Relaxed structures from a DFT study of a free-standing (010) film of 6 cation layers cut from monoclinic (P21/c) Hf0.5Zr0.5O2; Hf and Zr in alternate planes, at -1.5% biaxial strain, bare

They can include metastable forms, forms that only their symmetry keeps from distorting, and reference structures, such as a clean host or a free molecule. Many lattices were held, and may come from another functional. Learned potentials proposed many of the starting structures, and made any amorphous part.

A bulk crystal (Hf0.5Zr0.5O2), relaxed in r2SCAN+rVV10 with the lattice of the film's plane held:
{"group": "P2_1", "cell": {"a": 5.031, "b": 5.264, "c": 5.189, "beta": 99.2}, "sites": [["Hf", "2a", 0.2781, 0.5424, 0.4595], ["O", "2a", 0.0789, 0.8548, 0.5715], ["O", "2a", 0.0843, 0.6401, 0.0737], ["O", "2a", 0.4441, 0.2619, 0.7321], ["O", "2a", 0.4449, 0.241, 0.2361], ["Zr", "2a", 0.2774, 0.9597, 0.96]]}

A film (6 Hf, 24 O and 6 Zr atoms), relaxed in r2SCAN+rVV10:
36
Lattice="5.0306 0 0 0.8293 5.1228 0 0 0 29" pbc="T T F"
O 2.533 0.033 7.002
O 5.427 2.581 7.008
Zr 1.475 1.314 8.048
Hf 4.396 3.867 8.104
O 0.014 0.031 8.868
O 2.921 2.597 8.923
O 3.396 5.108 9.636
O 5.43 2.695 9.681
Zr 3.967 1.266 10.493
Hf 1.86 3.914 10.514
O 0.613 0.615 11.397
O 3.152 2.746 11.669
O 3.103 0.238 12.165
O 0.84 3.359 12.233
Zr 1.676 1.565 12.968
Hf 4.26 3.772 13.413
O 4.944 1.783 13.988
O 2.663 2.777 14.438
O 2.248 0.192 14.571
O 5.378 4.327 14.987
Zr 3.844 1.215 15.587
Hf 2.092 4.12 16.027
O 0.463 0.808 16.721
O 3.465 2.769 16.882
O 2.741 0.143 17.325
O 0.984 3.215 17.569
Zr 1.458 1.386 18.446
Hf 4.372 3.844 18.533
O 5.026 0.146 19.303
O 2.954 2.603 19.382
O 2.525 0.037 20.075
O 5.44 2.656 20.123
Hf 1.888 3.911 20.887
Zr 3.978 1.343 20.954
O 0.023 0.054 21.985
O 2.913 2.647 21.998
